Relaxed surfaces of HfReTa (P4/nmm)

Miller indices refer to the conventional cell with roughly a = 3.3 Å, c = 9.9 Å. A slab's termination, or an adsorbate's site, needn't be the most stable one. Unless it was free, the lattice is the bulk crystal's, which may come from another functional.

A (001) slab with CO added as an adsorbate (CHf16ORe16Ta16), relaxed in RPBE with the first 36 atoms held:
50
Lattice="6.5336 0 0 0 6.5336 0 0 0 33.5587" pbc="T T F"
Hf 0.817 0.817 6.314
Hf 4.084 0.817 6.314
Hf 0.817 4.084 6.314
Hf 4.084 4.084 6.314
Re 2.45 2.45 7.874
Re 5.717 2.45 7.874
Re 2.45 5.717 7.874
Re 5.717 5.717 7.874
Ta 0.817 0.817 9.449
Ta 4.084 0.817 9.449
Ta 0.817 4.084 9.449
Ta 4.084 4.084 9.449
Ta 2.45 2.45 11.254
Ta 5.717 2.45 11.254
Ta 2.45 5.717 11.254
Ta 5.717 5.717 11.254
Re 0.817 0.817 12.767
Re 4.084 0.817 12.767
Re 0.817 4.084 12.767
Re 4.084 4.084 12.767
Hf 2.45 2.45 14.447
Hf 5.717 2.45 14.447
Hf 2.45 5.717 14.447
Hf 5.717 5.717 14.447
Hf 0.817 0.817 16.612
Hf 4.084 0.817 16.612
Hf 0.817 4.084 16.612
Hf 4.084 4.084 16.612
Re 2.45 2.45 18.292
Re 5.717 2.45 18.292
Re 2.45 5.717 18.292
Re 5.717 5.717 18.292
Ta 0.817 0.817 19.804
Ta 4.084 0.817 19.804
Ta 0.817 4.084 19.804
Ta 4.084 4.084 19.804
Ta 2.458 2.463 21.614
Ta 5.71 2.463 21.599
Ta 2.458 5.704 21.614
Ta 5.71 5.704 21.599
Re 0.826 0.817 23.085
Re 4.083 0.817 23.171
Re 0.81 4.084 23.176
Re 4.072 4.083 23.172
Hf 2.391 2.386 24.831
Hf 5.728 2.433 24.756
Hf 5.728 5.734 24.756
Hf 2.391 5.782 24.831
C 0.671 0.817 25.422
O 1.949 0.817 26.218
